Relaxed point defects in MgV2Si4O11HF (P-1)

Each is one defect in a periodic cell, named by the atoms that it adds and removes. Nearby atoms may have rearranged, and its site needn't be the most stable one. Unless it was free, the lattice is the bulk crystal's, which may come from another functional.

One Si vacancy (F4H4Mg4O44Si15V8, net moment 2 μB), relaxed in r2SCAN+U:
79
Lattice="-5.294 -9.1944 0.0172 -15.9262 -9.1886 0.0569 -2.0275 4.5206 -9.5223" pbc="T T T"
V -7.235 1.355 -9.492
V -20.721 -12.313 -9.407
F -11.659 -3.242 -8.568
O -9.113 -1.75 -8.636
F -3.752 1.378 -8.561
O -6.36 -3.181 -8.454
O -19.681 -10.801 -8.376
O -16.874 -9.333 -8.395
O -14.288 -7.823 -8.422
O -17.063 -6.189 -8.395
O -11.795 -6.192 -8.407
O -9.03 -4.681 -8.415
O -14.4 -4.574 -8.401
O -6.225 0.163 -8.37
H -14.29 -7.985 -7.47
V -7.714 -2.208 -7.468
Si -16.855 -9.328 -6.755
Si -17.073 -6.252 -6.764
Si -11.771 -6.098 -6.752
Si -9.046 -4.691 -6.751
Si -19.561 -10.742 -6.738
Si -14.469 -4.593 -6.746
Si -6.158 0.099 -6.711
O -18.108 -10.237 -6.269
O -16.953 -7.781 -6.264
O -7.838 -5.667 -6.259
O -13.127 -5.361 -6.257
O -10.478 -5.278 -6.272
O -4.702 -0.469 -6.265
O -19.795 -12.259 -6.192
O -15.78 -5.398 -6.248
O -8.809 -3.204 -6.245
O -7.277 -0.907 -6.215
H -15.228 -10.788 -6.052
O -15.495 -9.857 -6.089
O -11.693 -7.589 -6.146
O -7.593 -8.398 -3.374
O -4.783 -3.903 -3.383
O -7.454 -3.824 -3.351
O -18.05 -12.967 -3.292
O -15.541 -8.463 -3.275
O -10.238 -8.456 -3.267
O -12.887 -8.433 -3.297
O -11.521 -6.155 -3.275
O -10.107 -3.917 -3.27
O -3.544 -1.546 -3.306
O -14.2 -10.751 -3.232
O -6.214 -6.136 -3.186
Si -14.081 -12.295 -2.761
Si -14.198 -9.205 -2.754
Si -8.88 -9.197 -2.793
Si -6.233 -7.704 -2.783
Si -6.13 -4.57 -2.772
Si -3.5 -3.096 -2.826
Si -16.773 -13.811 -2.75
Si -11.569 -7.687 -2.745
H -8.78 -6.187 -2.119
H -16.756 -10.74 -2.024
O -6.299 -7.908 -1.184
O -8.763 -6.151 -1.158
O -6.128 -4.369 -1.154
O -3.513 -3.144 -1.182
O -16.816 -13.815 -1.121
O -14.024 -12.34 -1.127
O -16.746 -10.746 -1.063
O -14.164 -9.18 -1.107
O -8.87 -9.184 -1.146
O -11.572 -7.729 -1.098
F -19.189 -15.373 -1.045
F -11.358 -10.766 -0.957
V -7.837 -7.653 -0.057
V -2.624 -1.551 -0.055
Mg -18.532 -13.837 -0.002
V -15.821 -12.313 -0.007
V -13.245 -10.761 0.044
Mg -15.892 -9.185 0.015
Mg -10.608 -9.188 -0.015
V -10.562 -6.133 -0.041
Mg -7.821 -4.674 -0.026
